Relaxed structures from a DFT study of EtSH adsorbed on bare GaN(10-10)

They can include metastable forms and reference structures, such as a clean host or a free molecule. Learned potentials proposed many of the starting structures, and made any amorphous part.

A slab (C2Ga48H6N48S), relaxed in r2SCAN+rVV10 with the first 48 atoms held:
105
Lattice="10.8451 0 0 -4.9375 9.0948 0 0 0 30" pbc="T T F"
N 8.517 0.959 5
N 0.464 2.475 5
N 3.256 3.991 5
N 6.048 5.507 5
N -2.005 7.022 5
N 0.787 8.538 5
Ga 1.319 0.9 5.248
Ga 4.111 2.416 5.248
Ga 6.903 3.932 5.249
Ga -1.15 5.448 5.248
Ga 1.642 6.963 5.248
Ga 4.434 8.479 5.248
Ga 6.825 0.746 5.797
Ga -1.228 2.262 5.797
Ga 1.564 3.777 5.797
Ga 4.356 5.293 5.797
Ga -3.697 6.809 5.797
Ga -0.904 8.325 5.797
N 3.105 0.939 5.881
N 5.897 2.455 5.882
N -2.155 3.97 5.882
N 0.637 5.486 5.881
N 3.429 7.002 5.881
N -4.624 8.518 5.881
N 7.118 0.207 7.729
N -0.935 1.723 7.729
N 1.857 3.238 7.729
N 4.649 4.754 7.729
N -3.404 6.27 7.729
N -0.612 7.786 7.729
Ga -0.011 0.02 7.779
Ga 2.781 1.536 7.779
Ga 5.574 3.052 7.779
Ga -2.48 4.567 7.779
Ga 0.313 6.083 7.779
Ga 3.105 7.599 7.779
N 1.699 0.199 8.649
Ga 8.215 1.515 8.622
N 4.491 1.715 8.649
Ga 0.163 3.03 8.622
N 7.283 3.232 8.65
Ga 2.955 4.546 8.622
N -0.769 4.747 8.649
Ga 5.747 6.062 8.622
N 2.023 6.262 8.649
Ga -2.306 7.577 8.622
N 4.815 7.778 8.649
Ga 0.486 9.093 8.622
Ga 1.397 0.755 10.508
N 8.518 0.956 10.479
Ga 4.187 2.277 10.509
N 0.467 2.472 10.479
Ga 6.977 3.79 10.506
N 3.26 3.993 10.481
Ga -1.073 5.309 10.506
N 6.049 5.503 10.475
Ga 1.723 6.818 10.51
N -2.009 7.02 10.48
Ga 4.512 8.333 10.508
N 0.79 8.534 10.479
Ga 6.808 0.777 11.345
Ga -1.242 2.29 11.342
Ga 1.55 3.81 11.343
Ga -0.923 8.357 11.339
N 3.091 0.965 11.406
N 5.885 2.479 11.403
N -2.167 3.992 11.395
Ga 4.35 5.33 11.366
N 0.621 5.51 11.407
Ga 7.119 6.837 11.359
N 3.415 7.029 11.401
N -4.639 8.546 11.4
N 7.136 0.183 13.243
N 9.922 1.697 13.243
N 1.864 3.213 13.245
N 4.663 4.738 13.236
N 7.447 6.248 13.227
N -0.593 7.763 13.238
Ga 2.792 1.505 13.339
Ga 5.58 3.031 13.328
Ga -2.466 4.548 13.302
Ga 0.332 6.055 13.338
Ga 3.144 7.566 13.332
Ga 5.902 9.065 13.33
Ga -2.387 7.72 13.841
Ga 5.346 0.149 13.863
Ga 8.133 1.667 13.863
Ga 0.076 3.181 13.867
Ga 2.881 4.693 13.861
Ga 5.694 6.156 14.045
N 1.693 0.195 14.142
N 4.489 1.72 14.138
N 7.281 3.246 14.139
N -0.783 4.756 14.146
N 2.026 6.268 14.139
N 4.818 7.777 14.148
H 7.521 5.127 16.067
S 6.215 5.356 16.309
H -4.141 7.723 16.434
H 4.249 7.463 16.691
C 6.3 6.992 17.138
C 4.896 7.376 17.566
H 6.975 6.881 17.986
H 4.925 8.348 18.061
H 4.476 6.648 18.262

A slab (C2Ga48H6N48S), relaxed in r2SCAN+rVV10 with the first 48 atoms held:
105
Lattice="10.8451 0 0 -4.9375 9.0948 0 0 0 30" pbc="T T F"
N 8.517 0.959 5
N 0.464 2.475 5
N 3.256 3.991 5
N 6.048 5.507 5
N -2.005 7.022 5
N 0.787 8.538 5
Ga 1.319 0.9 5.248
Ga 4.111 2.416 5.248
Ga 6.903 3.932 5.249
Ga -1.15 5.448 5.248
Ga 1.642 6.963 5.248
Ga 4.434 8.479 5.248
Ga 6.825 0.746 5.797
Ga -1.228 2.262 5.797
Ga 1.564 3.777 5.797
Ga 4.356 5.293 5.797
Ga -3.697 6.809 5.797
Ga -0.904 8.325 5.797
N 3.105 0.939 5.881
N 5.897 2.455 5.882
N -2.155 3.97 5.882
N 0.637 5.486 5.881
N 3.429 7.002 5.881
N -4.624 8.518 5.881
N 7.118 0.207 7.729
N -0.935 1.723 7.729
N 1.857 3.238 7.729
N 4.649 4.754 7.729
N -3.404 6.27 7.729
N -0.612 7.786 7.729
Ga -0.011 0.02 7.779
Ga 2.781 1.536 7.779
Ga 5.574 3.052 7.779
Ga -2.48 4.567 7.779
Ga 0.313 6.083 7.779
Ga 3.105 7.599 7.779
N 1.699 0.199 8.649
Ga 8.215 1.515 8.622
N 4.491 1.715 8.649
Ga 0.163 3.03 8.622
N 7.283 3.232 8.65
Ga 2.955 4.546 8.622
N -0.769 4.747 8.649
Ga 5.747 6.062 8.622
N 2.023 6.262 8.649
Ga -2.306 7.577 8.622
N 4.815 7.778 8.649
Ga 0.486 9.093 8.622
Ga 1.399 0.755 10.508
N 8.519 0.955 10.479
Ga 4.188 2.268 10.511
N 0.465 2.471 10.479
Ga 6.977 3.792 10.508
N 3.258 3.986 10.479
Ga -1.073 5.307 10.505
N 6.053 5.51 10.481
Ga 1.717 6.823 10.507
N -2.003 7.018 10.475
Ga 4.515 8.334 10.509
N 0.783 8.536 10.479
Ga 6.806 0.776 11.341
Ga -1.244 2.29 11.344
Ga 1.548 3.807 11.345
Ga 4.339 5.325 11.338
N 3.089 0.965 11.405
N 5.885 2.481 11.406
N -2.168 3.993 11.399
N 0.623 5.508 11.401
Ga -3.702 6.849 11.363
N 3.414 7.027 11.401
Ga -0.933 8.351 11.363
N -4.637 8.546 11.402
N 7.134 0.186 13.24
N -0.918 1.7 13.245
N 1.867 3.208 13.245
N 4.657 4.724 13.238
N -3.389 6.253 13.236
N -0.609 7.766 13.227
Ga 2.786 1.482 13.34
Ga 5.586 3.018 13.338
Ga 8.372 4.545 13.311
Ga 0.325 6.069 13.322
Ga 3.122 7.572 13.33
Ga -4.907 9.084 13.332
Ga 5.668 6.207 13.84
Ga 5.339 0.138 13.854
Ga 8.137 1.666 13.864
Ga 0.08 3.184 13.864
Ga 2.869 4.692 13.862
N 4.486 1.712 14.14
N 7.283 3.242 14.146
N -0.78 4.76 14.142
N 2.019 6.268 14.133
Ga -2.358 7.671 14.052
N 4.817 7.782 14.129
N 1.699 0.194 14.168
H 6.208 7.734 16.25
H -2.31 5.641 16.265
S -1.688 6.835 16.267
H -2.595 8.81 17.131
C 6.584 7.436 17.23
H 6.398 6.369 17.378
C -2.793 7.767 17.389
H 6.003 7.979 17.979
H -2.431 7.581 18.4

A slab (C2Ga48H6N48S), relaxed in r2SCAN+rVV10 with the first 48 atoms held:
105
Lattice="10.8451 0 0 -4.9375 9.0948 0 0 0 30" pbc="T T F"
N 8.517 0.959 5
N 0.464 2.475 5
N 3.256 3.991 5
N 6.048 5.507 5
N -2.005 7.022 5
N 0.787 8.538 5
Ga 1.319 0.9 5.248
Ga 4.111 2.416 5.248
Ga 6.903 3.932 5.249
Ga -1.15 5.448 5.248
Ga 1.642 6.963 5.248
Ga 4.434 8.479 5.248
Ga 6.825 0.746 5.797
Ga -1.228 2.262 5.797
Ga 1.564 3.777 5.797
Ga 4.356 5.293 5.797
Ga -3.697 6.809 5.797
Ga -0.904 8.325 5.797
N 3.105 0.939 5.881
N 5.897 2.455 5.882
N -2.155 3.97 5.882
N 0.637 5.486 5.881
N 3.429 7.002 5.881
N -4.624 8.518 5.881
N 7.118 0.207 7.729
N -0.935 1.723 7.729
N 1.857 3.238 7.729
N 4.649 4.754 7.729
N -3.404 6.27 7.729
N -0.612 7.786 7.729
Ga -0.011 0.02 7.779
Ga 2.781 1.536 7.779
Ga 5.574 3.052 7.779
Ga -2.48 4.567 7.779
Ga 0.313 6.083 7.779
Ga 3.105 7.599 7.779
N 1.699 0.199 8.649
Ga 8.215 1.515 8.622
N 4.491 1.715 8.649
Ga 0.163 3.03 8.622
N 7.283 3.232 8.65
Ga 2.955 4.546 8.622
N -0.769 4.747 8.649
Ga 5.747 6.062 8.622
N 2.023 6.262 8.649
Ga -2.306 7.577 8.622
N 4.815 7.778 8.649
Ga 0.486 9.093 8.622
Ga 1.399 0.755 10.509
N 8.518 0.955 10.478
Ga 4.188 2.269 10.511
N 0.466 2.472 10.478
Ga 6.976 3.793 10.506
N 3.258 3.987 10.479
Ga -1.071 5.309 10.504
N 6.054 5.511 10.483
Ga 1.716 6.823 10.508
N -2.003 7.019 10.476
Ga 4.515 8.334 10.509
N 0.782 8.536 10.48
Ga 6.805 0.776 11.34
Ga -1.243 2.289 11.342
Ga 1.548 3.808 11.345
Ga 4.339 5.326 11.339
N 3.09 0.966 11.403
N 5.886 2.482 11.405
N -2.167 3.993 11.394
N 0.622 5.509 11.403
Ga -3.701 6.851 11.366
N 3.413 7.027 11.401
Ga -0.934 8.352 11.365
N -4.638 8.546 11.401
N 7.132 0.187 13.24
N -0.92 1.701 13.242
N 1.867 3.211 13.243
N 4.658 4.725 13.239
N -3.386 6.253 13.244
N -0.611 7.766 13.233
Ga 2.786 1.485 13.338
Ga 5.587 3.019 13.336
Ga 8.376 4.544 13.297
Ga 0.323 6.068 13.327
Ga 3.122 7.573 13.332
Ga -4.91 9.084 13.334
Ga 5.667 6.21 13.84
Ga 5.338 0.14 13.855
Ga 8.137 1.665 13.861
Ga 0.081 3.182 13.864
Ga 2.869 4.694 13.862
N 4.487 1.715 14.139
N 7.286 3.243 14.144
N -0.782 4.757 14.142
N 2.018 6.268 14.135
Ga -2.362 7.677 14.059
N 4.815 7.784 14.131
N 1.697 0.2 14.157
H 8.009 4.831 15.953
H 6.2 6.681 16.307
S -1.681 6.869 16.289
C -2.844 5.541 16.782
H -2.289 7.872 16.957
C 6.609 6.046 17.1
H 5.938 5.196 17.243
H -2.389 5.047 17.641
H 6.595 6.644 18.014

A slab (C2Ga48H6N48S), relaxed in r2SCAN+rVV10 with the first 48 atoms held:
105
Lattice="10.8451 0 0 -4.9375 9.0948 0 0 0 30" pbc="T T F"
N 8.517 0.959 5
N 0.464 2.475 5
N 3.256 3.991 5
N 6.048 5.507 5
N -2.005 7.022 5
N 0.787 8.538 5
Ga 1.319 0.9 5.248
Ga 4.111 2.416 5.248
Ga 6.903 3.932 5.249
Ga -1.15 5.448 5.248
Ga 1.642 6.963 5.248
Ga 4.434 8.479 5.248
Ga 6.825 0.746 5.797
Ga -1.228 2.262 5.797
Ga 1.564 3.777 5.797
Ga 4.356 5.293 5.797
Ga -3.697 6.809 5.797
Ga -0.904 8.325 5.797
N 3.105 0.939 5.881
N 5.897 2.455 5.882
N -2.155 3.97 5.882
N 0.637 5.486 5.881
N 3.429 7.002 5.881
N -4.624 8.518 5.881
N 7.118 0.207 7.729
N -0.935 1.723 7.729
N 1.857 3.238 7.729
N 4.649 4.754 7.729
N -3.404 6.27 7.729
N -0.612 7.786 7.729
Ga -0.011 0.02 7.779
Ga 2.781 1.536 7.779
Ga 5.574 3.052 7.779
Ga -2.48 4.567 7.779
Ga 0.313 6.083 7.779
Ga 3.105 7.599 7.779
N 1.699 0.199 8.649
Ga 8.215 1.515 8.622
N 4.491 1.715 8.649
Ga 0.163 3.03 8.622
N 7.283 3.232 8.65
Ga 2.955 4.546 8.622
N -0.769 4.747 8.649
Ga 5.747 6.062 8.622
N 2.023 6.262 8.649
Ga -2.306 7.577 8.622
N 4.815 7.778 8.649
Ga 0.486 9.093 8.622
Ga 1.399 0.755 10.509
N 8.518 0.955 10.478
Ga 4.188 2.269 10.51
N 0.467 2.472 10.478
Ga 6.976 3.793 10.506
N 3.258 3.987 10.479
Ga -1.071 5.309 10.504
N 6.053 5.51 10.482
Ga 1.716 6.823 10.509
N -2.002 7.019 10.476
Ga 4.515 8.334 10.509
N 0.783 8.535 10.48
Ga 6.805 0.776 11.34
Ga -1.242 2.289 11.341
Ga 1.547 3.808 11.345
Ga 4.34 5.326 11.34
N 3.091 0.966 11.402
N 5.886 2.481 11.405
N -2.167 3.992 11.393
N 0.621 5.509 11.405
Ga -3.702 6.851 11.363
N 3.413 7.027 11.403
Ga -0.932 8.351 11.365
N -4.639 8.546 11.401
N 7.134 0.185 13.24
N -0.92 1.7 13.241
N 1.867 3.212 13.244
N 4.659 4.726 13.24
N -3.386 6.253 13.237
N -0.608 7.766 13.235
Ga 2.786 1.487 13.336
Ga 5.587 3.019 13.335
Ga 8.376 4.544 13.298
Ga 0.322 6.066 13.331
Ga 3.122 7.571 13.335
Ga -4.91 9.085 13.334
Ga 5.67 6.21 13.842
Ga 5.339 0.14 13.855
Ga 8.137 1.664 13.86
Ga 0.079 3.182 13.865
Ga 2.87 4.694 13.863
Ga -2.362 7.68 14.048
N 4.487 1.715 14.137
N 7.286 3.241 14.142
N -0.785 4.755 14.145
N 2.018 6.267 14.138
N 4.818 7.782 14.135
N 1.697 0.202 14.153
H 7.837 4.84 15.97
S -1.814 6.851 16.301
H 6.739 6.163 16.42
C 7.682 5.668 16.665
H -2.379 7.914 16.912
C 7.709 5.2 18.106
H 6.91 4.472 18.259
H -2.186 4.718 18.34
H 7.559 6.025 18.803

A slab (C2Ga48H6N48S), relaxed in r2SCAN+rVV10 with the first 48 atoms held:
105
Lattice="10.8451 0 0 -4.9375 9.0948 0 0 0 30" pbc="T T F"
N 8.517 0.959 5
N 0.464 2.475 5
N 3.256 3.991 5
N 6.048 5.507 5
N -2.005 7.022 5
N 0.787 8.538 5
Ga 1.319 0.9 5.248
Ga 4.111 2.416 5.248
Ga 6.903 3.932 5.249
Ga -1.15 5.448 5.248
Ga 1.642 6.963 5.248
Ga 4.434 8.479 5.248
Ga 6.825 0.746 5.797
Ga -1.228 2.262 5.797
Ga 1.564 3.777 5.797
Ga 4.356 5.293 5.797
Ga -3.697 6.809 5.797
Ga -0.904 8.325 5.797
N 3.105 0.939 5.881
N 5.897 2.455 5.882
N -2.155 3.97 5.882
N 0.637 5.486 5.881
N 3.429 7.002 5.881
N -4.624 8.518 5.881
N 7.118 0.207 7.729
N -0.935 1.723 7.729
N 1.857 3.238 7.729
N 4.649 4.754 7.729
N -3.404 6.27 7.729
N -0.612 7.786 7.729
Ga -0.011 0.02 7.779
Ga 2.781 1.536 7.779
Ga 5.574 3.052 7.779
Ga -2.48 4.567 7.779
Ga 0.313 6.083 7.779
Ga 3.105 7.599 7.779
N 1.699 0.199 8.649
Ga 8.215 1.515 8.622
N 4.491 1.715 8.649
Ga 0.163 3.03 8.622
N 7.283 3.232 8.65
Ga 2.955 4.546 8.622
N -0.769 4.747 8.649
Ga 5.747 6.062 8.622
N 2.023 6.262 8.649
Ga -2.306 7.577 8.622
N 4.815 7.778 8.649
Ga 0.486 9.093 8.622
Ga 1.399 0.75 10.507
N 8.511 0.952 10.48
Ga 4.195 2.271 10.507
N 0.465 2.472 10.479
Ga 6.977 3.796 10.507
N 3.265 3.992 10.479
Ga -1.079 5.318 10.495
N 6.06 5.514 10.486
Ga 1.716 6.828 10.504
N -2.006 7.021 10.475
Ga 4.512 8.33 10.509
N 0.776 8.533 10.482
Ga 6.796 0.77 11.35
Ga 9.597 2.283 11.333
Ga 1.556 3.806 11.332
Ga 4.35 5.33 11.349
N 3.093 0.97 11.384
N 5.89 2.484 11.403
N -2.155 3.998 11.407
N 0.615 5.501 11.404
Ga -3.694 6.856 11.39
N 3.407 7.024 11.404
Ga -0.944 8.351 11.384
N 6.203 8.544 11.39
N 7.126 0.177 13.249
N 9.913 1.682 13.231
N 1.889 3.215 13.229
N 4.665 4.73 13.248
N -0.628 7.768 13.235
Ga 2.806 1.467 13.315
Ga 5.583 3.016 13.339
Ga 8.316 4.549 13.278
Ga 0.349 6.119 13.271
N -3.379 6.269 13.256
Ga 3.125 7.571 13.339
Ga -4.898 9.059 13.323
Ga 5.33 0.122 13.889
Ga 8.127 1.651 13.869
Ga 0.144 3.066 13.853
Ga 2.884 4.698 13.869
Ga 5.685 6.208 13.882
N 1.696 0.218 14.116
N 4.491 1.715 14.127
N 7.29 3.235 14.136
N -0.744 4.701 14.096
N 2.009 6.262 14.14
N 4.815 7.777 14.123
Ga -2.359 7.669 14.241
H -0.899 5.027 15.061
H 0.34 7.877 15.991
S -1.834 6.859 16.293
H -0.888 9.074 16.507
C -0.505 8.064 16.676
C -0.018 7.901 18.104
H 0.37 6.895 18.268
H 0.778 8.617 18.316
H -0.834 8.071 18.807

A slab (C2Ga48H6N48S), relaxed in r2SCAN+rVV10 with the first 48 atoms held:
105
Lattice="10.8451 0 0 -4.9375 9.0948 0 0 0 30" pbc="T T F"
N 8.517 0.959 5
N 0.464 2.475 5
N 3.256 3.991 5
N 6.048 5.507 5
N -2.005 7.022 5
N 0.787 8.538 5
Ga 1.319 0.9 5.248
Ga 4.111 2.416 5.248
Ga 6.903 3.932 5.249
Ga -1.15 5.448 5.248
Ga 1.642 6.963 5.248
Ga 4.434 8.479 5.248
Ga 6.825 0.746 5.797
Ga -1.228 2.262 5.797
Ga 1.564 3.777 5.797
Ga 4.356 5.293 5.797
Ga -3.697 6.809 5.797
Ga -0.904 8.325 5.797
N 3.105 0.939 5.881
N 5.897 2.455 5.882
N -2.155 3.97 5.882
N 0.637 5.486 5.881
N 3.429 7.002 5.881
N -4.624 8.518 5.881
N 7.118 0.207 7.729
N -0.935 1.723 7.729
N 1.857 3.238 7.729
N 4.649 4.754 7.729
N -3.404 6.27 7.729
N -0.612 7.786 7.729
Ga -0.011 0.02 7.779
Ga 2.781 1.536 7.779
Ga 5.574 3.052 7.779
Ga -2.48 4.567 7.779
Ga 0.313 6.083 7.779
Ga 3.105 7.599 7.779
N 1.699 0.199 8.649
Ga 8.215 1.515 8.622
N 4.491 1.715 8.649
Ga 0.163 3.03 8.622
N 7.283 3.232 8.65
Ga 2.955 4.546 8.622
N -0.769 4.747 8.649
Ga 5.747 6.062 8.622
N 2.023 6.262 8.649
Ga -2.306 7.577 8.622
N 4.815 7.778 8.649
Ga 0.486 9.093 8.622
Ga 1.393 0.761 10.493
N 8.515 0.953 10.482
Ga 4.193 2.269 10.505
N 0.463 2.475 10.48
Ga 6.975 3.794 10.51
N 3.263 3.987 10.481
Ga -1.076 5.308 10.505
N 6.054 5.514 10.482
Ga 1.721 6.83 10.506
N -2.002 7.02 10.472
Ga 4.512 8.333 10.505
N 0.778 8.537 10.484
Ga 9.589 2.302 11.339
Ga 1.547 3.819 11.336
Ga 6.8 0.773 11.355
N 3.084 0.953 11.394
N 5.881 2.479 11.403
N 8.671 4 11.399
Ga 4.348 5.33 11.351
N 0.625 5.516 11.39
Ga -3.687 6.838 11.381
N 3.417 7.03 11.405
Ga -0.932 8.333 11.383
N -4.627 8.545 11.395
N 9.924 1.691 13.237
N 1.875 3.207 13.235
N 4.669 4.733 13.25
N -3.378 6.279 13.24
N -0.621 7.769 13.245
N 7.127 0.18 13.255
Ga 2.836 1.518 13.261
Ga 5.588 3.019 13.339
Ga 8.364 4.56 13.336
Ga 0.329 6.074 13.31
Ga 3.123 7.568 13.342
Ga 5.879 9.061 13.264
Ga 0.078 3.185 13.832
Ga 5.336 0.125 13.909
Ga 8.133 1.661 13.871
Ga 2.881 4.69 13.866
Ga 5.697 6.204 13.889
N 1.701 0.19 14.081
N 4.482 1.716 14.134
N 7.283 3.235 14.126
N -0.766 4.753 14.096
N 2.021 6.257 14.125
N 4.823 7.78 14.137
Ga -2.284 7.564 14.236
H 1.577 0.449 15.061
H 0.714 8.085 15.814
H -0.3 5.876 16.231
S -2.255 7.274 16.448
C -0.567 6.709 16.882
C 0.479 7.807 16.854
H 1.427 7.456 17.267
H 0.151 8.7 17.386
H -0.667 6.323 17.898

A slab (C2Ga48H6N48S), relaxed in r2SCAN+rVV10 with the first 48 atoms held:
105
Lattice="10.8451 0 0 -4.9375 9.0948 0 0 0 30" pbc="T T F"
N 8.517 0.959 5
N 0.464 2.475 5
N 3.256 3.991 5
N 6.048 5.507 5
N -2.005 7.022 5
N 0.787 8.538 5
Ga 1.319 0.9 5.248
Ga 4.111 2.416 5.248
Ga 6.903 3.932 5.249
Ga -1.15 5.448 5.248
Ga 1.642 6.963 5.248
Ga 4.434 8.479 5.248
Ga 6.825 0.746 5.797
Ga -1.228 2.262 5.797
Ga 1.564 3.777 5.797
Ga 4.356 5.293 5.797
Ga -3.697 6.809 5.797
Ga -0.904 8.325 5.797
N 3.105 0.939 5.881
N 5.897 2.455 5.882
N -2.155 3.97 5.882
N 0.637 5.486 5.881
N 3.429 7.002 5.881
N -4.624 8.518 5.881
N 7.118 0.207 7.729
N -0.935 1.723 7.729
N 1.857 3.238 7.729
N 4.649 4.754 7.729
N -3.404 6.27 7.729
N -0.612 7.786 7.729
Ga -0.011 0.02 7.779
Ga 2.781 1.536 7.779
Ga 5.574 3.052 7.779
Ga -2.48 4.567 7.779
Ga 0.313 6.083 7.779
Ga 3.105 7.599 7.779
N 1.699 0.199 8.649
Ga 8.215 1.515 8.622
N 4.491 1.715 8.649
Ga 0.163 3.03 8.622
N 7.283 3.232 8.65
Ga 2.955 4.546 8.622
N -0.769 4.747 8.649
Ga 5.747 6.062 8.622
N 2.023 6.262 8.649
Ga -2.306 7.577 8.622
N 4.815 7.778 8.649
Ga 0.486 9.093 8.622
Ga 1.393 0.763 10.492
N 8.517 0.954 10.483
Ga 4.192 2.271 10.504
N 0.463 2.475 10.481
Ga 6.974 3.793 10.511
N 3.261 3.987 10.482
Ga -1.073 5.307 10.508
N 6.053 5.513 10.483
Ga 1.72 6.827 10.509
N -2.004 7.018 10.468
Ga 4.512 8.332 10.504
N 0.781 8.538 10.479
Ga 9.59 2.302 11.341
Ga 1.545 3.821 11.341
Ga 6.801 0.773 11.354
N 3.083 0.954 11.393
N 5.879 2.478 11.406
N 8.67 3.998 11.398
Ga 4.346 5.328 11.352
N 0.624 5.517 11.396
Ga -3.686 6.836 11.379
N 3.419 7.03 11.405
Ga -0.931 8.332 11.373
N -4.624 8.544 11.394
N -0.917 1.69 13.243
N 1.874 3.204 13.242
N -3.38 6.278 13.241
N -0.63 7.772 13.222
N 7.127 0.179 13.254
Ga 2.838 1.518 13.259
Ga 5.586 3.014 13.344
Ga 8.362 4.557 13.333
N 4.665 4.728 13.252
Ga 0.321 6.082 13.33
Ga 3.124 7.569 13.341
Ga 5.881 9.059 13.259
Ga 0.074 3.192 13.841
Ga 5.332 0.112 13.893
Ga 8.134 1.66 13.873
Ga 2.875 4.693 13.871
Ga 5.694 6.199 13.885
N 1.707 0.185 14.094
N 4.482 1.703 14.142
N 7.282 3.232 14.126
N -0.774 4.756 14.098
N 2.021 6.264 14.122
N 4.826 7.78 14.137
Ga -2.29 7.561 14.239
H 1.544 0.482 15.055
S -1.863 7.052 16.367
H 6.253 8.424 16.49
H 2.716 0.328 16.769
C -2.55 8.502 17.259
C -4.058 8.454 17.443
H 0.531 0.231 18.006
H 6.5 7.557 17.994
H -2.051 8.484 18.23
